Relaxed structures from a DFT study of interstitial Cu at the 30° Shockley partial in Ge (Fd-3m)

They can include metastable forms and reference structures, such as a clean host or a free molecule. Learned potentials proposed many of the starting structures, and made any amorphous part.

The defect in the dipole's cell (CuGe576, net moment 0.6 μB), relaxed in r2SCAN:
577
Lattice="21.4749 -19.7064 0.976 20.3655 19.7064 -0.8394 0 0 16.0607" pbc="T T T"
Ge 12.517 9.418 -0.332
Ge 28.769 10.258 -0.282
Ge 17.224 6.144 -0.158
Ge 26.488 6.968 -0.191
Ge 26.471 9.417 -0.198
Ge 14.855 10.233 -0.208
Ge 14.885 12.702 -0.184
Ge 21.94 2.86 -0.053
Ge 17.279 3.686 -0.09
Ge 24.241 3.689 -0.081
Ge 24.184 6.143 -0.136
Ge 19.545 6.959 -0.131
Ge 19.526 9.417 -0.144
Ge 21.845 10.236 -0.142
Ge 21.854 12.694 -0.111
Ge 17.224 13.516 -0.118
Ge 24.169 13.515 -0.141
Ge 24.207 15.972 -0.072
Ge 17.287 15.977 -0.036
Ge 19.625 16.808 -0.015
Ge 19.744 -0.417 0.086
Ge 15.2 0.405 0.076
Ge 22.043 0.405 0.06
Ge 12.935 -0.429 0.159
Ge 12.971 -2.9 0.289
Ge 26.892 -2.876 0.263
Ge 29.329 -6.956 0.426
Ge 10.748 -6.299 0.46
Ge 31.668 -6.108 0.538
Ge 10.741 -3.893 0.46
Ge 31.689 -3.614 0.496
Ge 8.411 -7.018 0.584
Ge 6.143 -2.894 0.704
Ge 34.054 -2.841 0.895
Ge 6.202 -0.409 0.878
Ge 3.946 0.428 0.977
Ge 41.296 -0.427 1.111
Ge 39.012 0.416 1.173
Ge 4.232 2.885 1.198
Ge 34.266 -0.389 1.349
Ge 6.6 3.685 1.277
Ge 6.647 6.152 1.367
Ge 34.568 3.773 1.501
Ge 34.588 6.212 1.543
Ge 8.996 6.937 1.581
Ge 11.349 10.262 1.648
Ge 32.263 3.007 1.741
Ge 29.95 7.022 1.68
Ge 29.944 9.462 1.695
Ge 9.6 -0.652 1.796
Ge 11.436 2.809 1.756
Ge 13.755 3.669 1.839
Ge 13.712 6.134 1.752
Ge 27.66 6.165 1.805
Ge 16.04 6.957 1.834
Ge 16.031 9.421 1.813
Ge 25.312 10.231 1.82
Ge 25.314 12.68 1.846
Ge 18.457 2.862 1.941
Ge 25.404 2.867 1.93
Ge 20.768 3.682 1.944
Ge 27.691 3.713 1.898
Ge 20.711 6.138 1.886
Ge 23.023 6.958 1.873
Ge 23.002 9.412 1.861
Ge 18.359 10.237 1.861
Ge 18.378 12.698 1.893
Ge 20.703 13.518 1.908
Ge 30.091 -0.411 2.035
Ge 25.552 0.412 2.015
Ge 20.757 15.977 1.984
Ge 23.078 16.808 1.961
Ge 16.286 -0.42 2.136
Ge 23.25 -0.421 2.054
Ge 11.749 0.383 2.14
Ge 18.585 0.408 2.092
Ge 18.77 -16.818 2.194
Ge 21.091 -15.986 2.17
Ge 21.139 -13.528 2.245
Ge 21.066 -3.691 2.205
Ge 16.422 -2.875 2.225
Ge 23.379 -2.874 2.21
Ge 16.53 -12.684 2.305
Ge 23.465 -12.71 2.261
Ge 16.527 -10.234 2.331
Ge 23.481 -10.249 2.292
Ge 18.839 -9.419 2.29
Ge 25.81 -9.436 2.341
Ge 18.814 -6.964 2.277
Ge 25.798 -6.972 2.32
Ge 14.174 -6.163 2.347
Ge 21.127 -6.147 2.265
Ge 14.129 -3.709 2.294
Ge 28.085 -3.687 2.319
Ge 28.127 -6.153 2.404
Ge 9.583 -3.008 2.435
Ge 30.406 -2.836 2.415
Ge 32.239 0.639 2.351
Ge 30.494 -10.284 2.511
Ge 11.898 -9.454 2.457
Ge 11.883 -7.016 2.48
Ge 32.849 -6.96 2.581
Ge 7.255 -6.214 2.612
Ge 7.278 -3.776 2.657
Ge 35.196 -6.169 2.79
Ge 7.576 0.376 2.802
Ge 35.25 -3.702 2.884
Ge 37.615 -2.898 2.958
Ge 2.832 -0.427 2.978
Ge 0.548 0.416 3.039
Ge 37.897 -0.439 3.173
Ge 35.641 0.402 3.271
Ge 7.8 2.824 3.266
Ge 35.702 2.885 3.453
Ge 10.176 6.077 3.625
Ge 33.431 7.018 3.568
Ge 10.171 3.581 3.69
Ge 31.093 3.892 3.708
Ge 31.095 6.298 3.692
Ge 12.511 6.934 3.732
Ge 12.518 9.418 3.685
Ge 28.786 10.244 3.735
Ge 26.499 6.976 3.824
Ge 26.476 9.426 3.817
Ge 14.854 10.238 3.809
Ge 14.878 12.71 3.837
Ge 14.95 2.853 3.89
Ge 28.87 2.887 3.88
Ge 17.271 3.678 3.928
Ge 24.243 3.687 3.936
Ge 17.217 6.138 3.859
Ge 24.196 6.142 3.877
Ge 19.539 6.957 3.885
Ge 19.526 9.416 3.87
Ge 21.845 10.236 3.873
Ge 21.861 12.695 3.902
Ge 17.217 13.517 3.905
Ge 24.179 13.517 3.872
Ge 24.228 15.975 3.938
Ge 28.897 0.417 4.003
Ge 21.944 2.862 3.962
Ge 17.274 15.979 3.99
Ge 19.61 16.808 4.008
Ge 19.793 -0.415 4.086
Ge 26.635 -0.42 4.075
Ge 15.074 0.401 4.125
Ge 22.092 0.408 4.062
Ge 22.221 -16.819 4.169
Ge 17.638 -15.979 4.224
Ge 24.56 -15.989 4.191
Ge 17.594 -3.695 4.232
Ge 24.557 -3.699 4.241
Ge 19.896 -2.87 4.202
Ge 12.767 -0.456 4.237
Ge 17.673 -13.522 4.292
Ge 24.619 -13.528 4.272
Ge 19.988 -12.702 4.262
Ge 26.959 -12.718 4.34
Ge 19.994 -10.244 4.293
Ge 15.369 -9.419 4.349
Ge 22.314 -9.428 4.296
Ge 15.346 -6.97 4.342
Ge 22.292 -6.97 4.282
Ge 24.614 -6.157 4.311
Ge 17.652 -6.148 4.287
Ge 12.972 -2.902 4.312
Ge 26.871 -2.868 4.282
Ge 13.07 -10.258 4.432
Ge 26.986 -10.248 4.363
Ge 29.336 -6.954 4.439
Ge 29.325 -9.437 4.489
Ge 10.7 -6.169 4.485
Ge 31.675 -6.102 4.546
Ge 10.684 -3.707 4.493
Ge 31.694 -3.61 4.483
Ge 8.407 -7.016 4.601
Ge 6.186 -2.924 4.709
Ge 6.4 -0.458 4.824
Ge 34.081 -2.861 4.888
Ge 4.099 0.408 4.941
Ge 32.312 0.637 4.926
Ge 41.23 -0.427 5.172
Ge 38.945 0.415 5.244
Ge 4.255 2.876 5.202
Ge 34.452 -0.425 5.25
Ge 6.615 3.677 5.273
Ge 6.657 6.147 5.371
Ge 34.589 3.781 5.479
Ge 34.595 6.217 5.547
Ge 32.297 2.988 5.601
Ge 9.003 6.936 5.591
Ge 29.948 7.027 5.734
Ge 29.942 9.463 5.736
Ge 11.347 10.266 5.663
Ge 11.404 2.791 5.786
Ge 13.701 6.121 5.772
Ge 27.658 6.164 5.825
Ge 16.033 6.949 5.85
Ge 16.029 9.415 5.826
Ge 25.31 10.229 5.837
Ge 30.265 -0.374 5.918
Ge 25.407 2.868 5.949
Ge 13.737 3.65 5.859
Ge 27.696 3.711 5.873
Ge 20.714 6.138 5.898
Ge 23.025 6.957 5.884
Ge 23.001 9.411 5.875
Ge 18.359 10.231 5.875
Ge 18.383 12.692 5.904
Ge 25.308 12.677 5.868
Ge 20.708 13.517 5.919
Ge 18.461 2.863 5.954
Ge 20.77 3.683 5.958
Ge 20.766 15.976 5.991
Ge 23.089 16.809 5.967
Ge 16.324 -0.422 6.101
Ge 23.218 -0.421 6.105
Ge 18.614 0.409 6.073
Ge 25.506 0.412 6.075
Ge 18.756 -16.818 6.215
Ge 21.08 -15.985 6.191
Ge 21.063 -3.693 6.223
Ge 16.426 -2.877 6.232
Ge 23.372 -2.874 6.227
Ge 21.134 -13.526 6.263
Ge 16.534 -12.68 6.313
Ge 23.46 -12.704 6.279
Ge 16.528 -10.232 6.345
Ge 23.481 -10.243 6.308
Ge 18.839 -9.417 6.306
Ge 18.811 -6.964 6.297
Ge 25.806 -6.963 6.334
Ge 21.124 -6.148 6.284
Ge 14.135 -3.713 6.315
Ge 28.103 -3.666 6.323
Ge 11.576 0.358 6.263
Ge 11.897 -9.458 6.442
Ge 25.812 -9.429 6.358
Ge 11.887 -7.023 6.443
Ge 14.18 -6.166 6.355
Ge 28.139 -6.138 6.413
Ge 30.435 -2.807 6.403
Ge 30.495 -10.285 6.525
Ge 32.841 -6.954 6.597
Ge 7.247 -6.219 6.634
Ge 9.549 -2.997 6.585
Ge 7.255 -3.784 6.705
Ge 35.185 -6.162 6.815
Ge 35.231 -3.691 6.914
Ge 2.901 -0.424 6.935
Ge 7.39 0.413 6.927
Ge 37.591 -2.889 6.983
Ge 0.615 0.417 7.008
Ge 37.749 -0.42 7.237
Ge 9.529 -0.645 7.26
Ge 35.449 0.45 7.348
Ge 7.764 2.846 7.3
Ge 35.661 2.915 7.471
Ge 10.167 6.081 7.644
Ge 33.433 7.019 7.576
Ge 10.153 3.588 7.712
Ge 31.147 3.714 7.676
Ge 31.139 6.175 7.688
Ge 12.505 6.935 7.748
Ge 12.517 9.418 7.697
Ge 28.769 10.26 7.748
Ge 26.489 6.968 7.837
Ge 26.471 9.417 7.832
Ge 14.855 10.233 7.822
Ge 14.884 12.703 7.845
Ge 29.061 0.449 7.929
Ge 14.964 2.852 7.902
Ge 28.864 2.896 7.871
Ge 17.278 3.686 7.941
Ge 24.24 3.688 7.948
Ge 17.224 6.144 7.872
Ge 24.186 6.142 7.894
Ge 19.545 6.959 7.899
Ge 19.526 9.417 7.886
Ge 21.845 10.236 7.888
Ge 21.854 12.694 7.92
Ge 17.223 13.516 7.912
Ge 24.169 13.516 7.89
Ge 26.757 -0.415 8.048
Ge 21.939 2.86 7.978
Ge 17.287 15.977 7.993
Ge 24.207 15.972 7.959
Ge 19.625 16.808 8.015
Ge 19.742 -0.418 8.116
Ge 15.2 0.404 8.106
Ge 22.039 0.405 8.09
Ge 22.236 -16.818 8.175
Ge 17.619 -15.981 8.243
Ge 24.573 -15.991 8.195
Ge 17.585 -3.693 8.249
Ge 19.887 -2.872 8.219
Ge 12.935 -0.43 8.189
Ge 17.664 -13.523 8.308
Ge 24.626 -13.53 8.279
Ge 19.982 -12.703 8.28
Ge 26.966 -12.725 8.349
Ge 19.995 -10.244 8.309
Ge 22.315 -9.426 8.312
Ge 22.298 -6.967 8.296
Ge 24.621 -6.151 8.324
Ge 17.64 -6.148 8.304
Ge 24.564 -3.691 8.252
Ge 12.971 -2.9 8.32
Ge 26.886 -2.867 8.289
Ge 26.988 -10.253 8.375
Ge 13.052 -10.241 8.446
Ge 15.363 -9.425 8.364
Ge 15.335 -6.975 8.36
Ge 29.325 -9.437 8.503
Ge 29.33 -6.953 8.453
Ge 10.748 -6.299 8.491
Ge 10.742 -3.893 8.491
Ge 31.672 -3.599 8.497
Ge 8.411 -7.017 8.614
Ge 31.665 -6.096 8.563
Ge 6.143 -2.893 8.734
Ge 34.042 -2.842 8.92
Ge 6.202 -0.409 8.909
Ge 3.946 0.428 9.007
Ge 41.297 -0.427 9.141
Ge 39.013 0.417 9.2
Ge 4.231 2.885 9.229
Ge 6.6 3.686 9.308
Ge 34.275 -0.391 9.368
Ge 6.647 6.152 9.397
Ge 34.569 3.775 9.521
Ge 34.588 6.213 9.563
Ge 8.996 6.937 9.611
Ge 32.261 3.016 9.724
Ge 29.953 7.021 9.69
Ge 29.943 9.459 9.722
Ge 11.348 10.263 9.676
Ge 9.6 -0.651 9.827
Ge 11.435 2.809 9.787
Ge 13.712 6.134 9.782
Ge 27.664 6.162 9.831
Ge 16.031 9.422 9.843
Ge 25.312 10.231 9.85
Ge 13.754 3.669 9.869
Ge 27.703 3.708 9.885
Ge 20.711 6.138 9.916
Ge 16.04 6.958 9.864
Ge 23.023 6.958 9.902
Ge 23.002 9.412 9.891
Ge 18.359 10.237 9.891
Ge 18.378 12.698 9.922
Ge 25.314 12.681 9.876
Ge 20.703 13.518 9.938
Ge 30.081 -0.407 10.016
Ge 25.544 0.411 10.033
Ge 18.457 2.862 9.972
Ge 25.413 2.867 9.954
Ge 20.768 3.682 9.974
Ge 20.756 15.977 10.014
Ge 23.078 16.808 9.992
Ge 23.246 -0.42 10.085
Ge 18.585 0.408 10.122
Ge 18.769 -16.817 10.218
Ge 21.09 -15.986 10.198
Ge 21.066 -3.691 10.236
Ge 23.378 -2.874 10.238
Ge 16.286 -0.42 10.167
Ge 11.75 0.383 10.17
Ge 21.14 -13.528 10.274
Ge 16.53 -12.683 10.333
Ge 23.466 -12.71 10.291
Ge 23.481 -10.248 10.322
Ge 18.838 -9.418 10.319
Ge 18.813 -6.964 10.307
Ge 25.798 -6.972 10.349
Ge 21.126 -6.147 10.295
Ge 14.129 -3.71 10.324
Ge 28.083 -3.686 10.339
Ge 16.421 -2.875 10.256
Ge 32.228 0.651 10.304
Ge 16.527 -10.234 10.36
Ge 25.81 -9.436 10.371
Ge 14.174 -6.163 10.377
Ge 28.128 -6.152 10.432
Ge 30.402 -2.828 10.43
Ge 30.494 -10.284 10.54
Ge 11.897 -9.456 10.485
Ge 11.883 -7.017 10.511
Ge 9.583 -3.008 10.465
Ge 32.847 -6.957 10.604
Ge 7.255 -6.213 10.642
Ge 7.278 -3.775 10.687
Ge 35.195 -6.168 10.818
Ge 7.576 0.376 10.832
Ge 35.245 -3.701 10.907
Ge 37.613 -2.899 10.986
Ge 2.831 -0.426 11.009
Ge 0.547 0.416 11.069
Ge 37.898 -0.44 11.201
Ge 35.642 0.4 11.296
Ge 7.8 2.824 11.296
Ge 35.708 2.883 11.467
Ge 33.433 7.015 11.59
Ge 10.171 3.582 11.72
Ge 31.081 3.897 11.688
Ge 10.176 6.077 11.655
Ge 31.094 6.304 11.706
Ge 12.517 9.419 11.714
Ge 12.511 6.935 11.762
Ge 26.499 6.974 11.847
Ge 26.476 9.424 11.845
Ge 14.853 10.239 11.839
Ge 28.785 10.245 11.759
Ge 14.95 2.853 11.92
Ge 28.862 2.897 11.893
Ge 17.217 6.139 11.889
Ge 24.195 6.143 11.905
Ge 19.539 6.957 11.915
Ge 19.525 9.416 11.9
Ge 21.845 10.236 11.903
Ge 14.877 12.711 11.866
Ge 21.861 12.695 11.932
Ge 17.216 13.517 11.935
Ge 24.179 13.516 11.902
Ge 28.886 0.429 11.981
Ge 21.947 2.862 11.99
Ge 17.271 3.679 11.958
Ge 24.248 3.688 11.958
Ge 17.273 15.978 12.019
Ge 24.228 15.975 11.968
Ge 19.609 16.808 12.038
Ge 19.792 -0.415 12.118
Ge 26.628 -0.423 12.092
Ge 22.089 0.408 12.09
Ge 22.22 -16.819 12.198
Ge 24.558 -15.989 12.221
Ge 19.896 -2.87 12.232
Ge 15.074 0.401 12.156
Ge 17.643 -15.978 12.251
Ge 17.675 -13.521 12.319
Ge 24.619 -13.529 12.302
Ge 19.99 -12.701 12.292
Ge 19.994 -10.243 12.323
Ge 22.314 -9.428 12.326
Ge 22.292 -6.969 12.312
Ge 24.614 -6.158 12.34
Ge 17.652 -6.149 12.317
Ge 17.594 -3.695 12.262
Ge 24.556 -3.699 12.27
Ge 12.972 -2.902 12.342
Ge 26.872 -2.871 12.306
Ge 12.767 -0.456 12.268
Ge 26.958 -12.718 12.37
Ge 26.985 -10.249 12.393
Ge 15.37 -9.419 12.378
Ge 15.346 -6.97 12.372
Ge 13.07 -10.26 12.46
Ge 29.325 -9.438 12.519
Ge 29.336 -6.956 12.466
Ge 10.7 -6.169 12.515
Ge 10.684 -3.707 12.523
Ge 31.697 -3.614 12.499
Ge 8.407 -7.015 12.631
Ge 31.677 -6.107 12.573
Ge 6.186 -2.923 12.74
Ge 34.083 -2.865 12.919
Ge 6.4 -0.458 12.855
Ge 32.337 0.61 12.869
Ge 4.098 0.407 12.972
Ge 41.228 -0.427 13.202
Ge 4.254 2.876 13.232
Ge 34.47 -0.431 13.284
Ge 38.941 0.413 13.274
Ge 6.614 3.677 13.303
Ge 6.657 6.147 13.401
Ge 34.642 3.782 13.519
Ge 32.338 3.041 13.565
Ge 34.6 6.221 13.571
Ge 9.002 6.936 13.622
Ge 29.938 7.032 13.743
Ge 11.347 10.265 13.693
Ge 11.404 2.792 13.817
Ge 13.701 6.122 13.802
Ge 29.942 9.468 13.764
Ge 30.24 -0.484 13.856
Ge 13.736 3.651 13.889
Ge 27.697 3.713 13.896
Ge 20.714 6.138 13.928
Ge 27.652 6.165 13.854
Ge 16.033 6.95 13.88
Ge 23.025 6.957 13.913
Ge 16.029 9.415 13.856
Ge 23.001 9.411 13.905
Ge 18.359 10.231 13.906
Ge 25.311 10.228 13.866
Ge 18.382 12.693 13.934
Ge 25.308 12.676 13.898
Ge 20.708 13.517 13.949
Ge 18.463 2.863 13.984
Ge 25.406 2.874 13.976
Ge 20.772 3.683 13.987
Ge 20.765 15.975 14.022
Ge 23.089 16.809 13.997
Ge 16.324 -0.421 14.132
Ge 23.217 -0.421 14.134
Ge 18.614 0.409 14.104
Ge 25.504 0.419 14.09
Ge 18.755 -16.82 14.244
Ge 21.08 -15.986 14.222
Ge 21.133 -13.527 14.294
Ge 16.54 -12.679 14.342
Ge 23.46 -12.705 14.31
Ge 23.48 -10.244 14.338
Ge 18.841 -9.417 14.336
Ge 18.812 -6.963 14.327
Ge 21.125 -6.148 14.314
Ge 14.135 -3.713 14.345
Ge 21.063 -3.692 14.254
Ge 16.427 -2.876 14.262
Ge 23.374 -2.875 14.257
Ge 11.576 0.358 14.294
Ge 16.529 -10.23 14.374
Ge 25.811 -9.432 14.388
Ge 25.803 -6.967 14.363
Ge 14.18 -6.165 14.385
Ge 28.137 -6.148 14.443
Ge 28.095 -3.678 14.35
Ge 11.899 -9.459 14.471
Ge 11.888 -7.022 14.473
Ge 30.448 -2.877 14.457
Ge 30.495 -10.285 14.555
Ge 32.842 -6.956 14.627
Ge 9.549 -2.997 14.615
Ge 7.247 -6.22 14.664
Ge 7.255 -3.784 14.736
Ge 35.186 -6.164 14.846
Ge 35.234 -3.694 14.946
Cu 31.056 1.492 14.919
Ge 37.592 -2.89 15.014
Ge 2.9 -0.424 14.965
Ge 0.613 0.416 15.038
Ge 7.39 0.413 14.957
Ge 9.529 -0.645 15.29
Ge 37.747 -0.421 15.27
Ge 7.764 2.846 15.33
Ge 35.445 0.445 15.391
Ge 35.671 2.906 15.523
Ge 33.455 7.025 15.608
Ge 10.152 3.589 15.743
Ge 10.167 6.081 15.675
Ge 31.141 6.242 15.71
Ge 31.134 3.786 15.781
Ge 12.505 6.935 15.779
Ge 14.965 2.853 15.932
Ge 28.832 2.917 15.925
Ge 29.049 0.43 16.012
Ge 26.73 -0.426 16.067
Ge 22.235 -16.819 16.206
Ge 24.572 -15.991 16.225
Ge 19.888 -2.871 16.25
Ge 17.625 -15.982 16.277
Ge 17.663 -13.522 16.34
Ge 24.626 -13.53 16.31
Ge 19.982 -12.703 16.311
Ge 19.995 -10.244 16.339
Ge 22.316 -9.426 16.343
Ge 22.299 -6.966 16.327
Ge 17.642 -6.147 16.334
Ge 17.586 -3.692 16.28
Ge 24.563 -3.69 16.283
Ge 26.966 -12.726 16.379
Ge 26.987 -10.255 16.406
Ge 15.367 -9.423 16.395
Ge 15.336 -6.973 16.39
Ge 24.623 -6.152 16.355
Ge 13.055 -10.234 16.476
Ge 29.324 -9.44 16.534
